Relaxed point defects in Ag2HgSiTe2S2 (C2)

Each is one defect in a periodic cell, named by the atoms that it adds and removes. Nearby atoms may have rearranged, and its site needn't be the most stable one. Unless it was free, the lattice is the bulk crystal's, which may come from another functional.

One Te vacancy (Ag16Hg8S16Si8Te15), relaxed in r2SCAN+rVV10:
63
Lattice="0 -11.7922 0 10.721 0 5.3408 -15.5822 17.6883 5.2749" pbc="T T T"
Te -2.102 -4.89 0.875
Te -2.261 1.131 0.938
Ag -4.172 -3.115 1.539
Ag 2.479 0.121 1.717
Ag 2.422 -5.92 1.797
Ag -4.207 3.156 1.779
S 0.47 -7.559 1.958
S 0.47 -1.429 1.986
Si -1.297 -0.492 2.632
Si -7.805 2.449 2.644
Si 5.363 -9.3 2.695
Si -1.205 -6.444 2.692
S -2.961 -1.679 3.23
S 3.776 -4.519 3.407
Ag 1.697 -3.067 3.448
S -9.522 1.424 3.38
S -9.473 7.365 3.382
S 3.699 1.403 3.47
S -2.76 4.23 3.517
Ag -4.757 5.779 3.519
Ag 1.804 3.052 3.648
Ag -4.795 0.098 3.818
Te -0.171 -4.898 4.44
Te 6.433 -1.877 4.406
Te -6.83 4.017 4.396
Te -6.795 9.958 4.39
Te 6.364 -7.757 4.458
Hg -1.49 0.882 4.774
Hg -2.471 8.25 5.146
Hg -9.027 5.446 5.282
Hg -9.013 11.333 5.315
Hg 4.091 -6.446 5.366
Hg 4.282 -0.456 5.414
Te 2.004 -1.906 6.062
Te -4.067 1.347 6.144
Te 1.85 3.962 6.233
Te -4.655 6.904 6.151
Te -11.211 9.886 6.172
Te -11.23 15.811 6.173
Ag -6.363 2.88 6.922
Ag -6.543 8.839 6.948
Ag -0.072 5.955 7.134
S -1.965 10.219 7.118
Ag 0.119 -0.235 7.244
S -2.001 4.35 7.162
S -8.551 7.291 7.24
S -8.474 13.232 7.154
S 4.547 -4.56 7.284
S 4.639 1.389 7.325
Si -3.593 11.39 7.896
Si -10.169 14.288 7.918
Si -3.595 5.427 7.953
Si 2.923 8.426 7.961
S -5.299 10.31 8.575
S -5.304 4.356 8.692
Ag -0.838 3.035 8.909
Ag -0.783 8.89 8.873
Ag -7.289 11.866 8.868
Ag -7.213 6.023 8.955
Te -2.697 7.004 9.743
Te -2.603 12.785 9.795
Hg -4.923 8.417 10.536
Hg -4.819 14.296 10.556
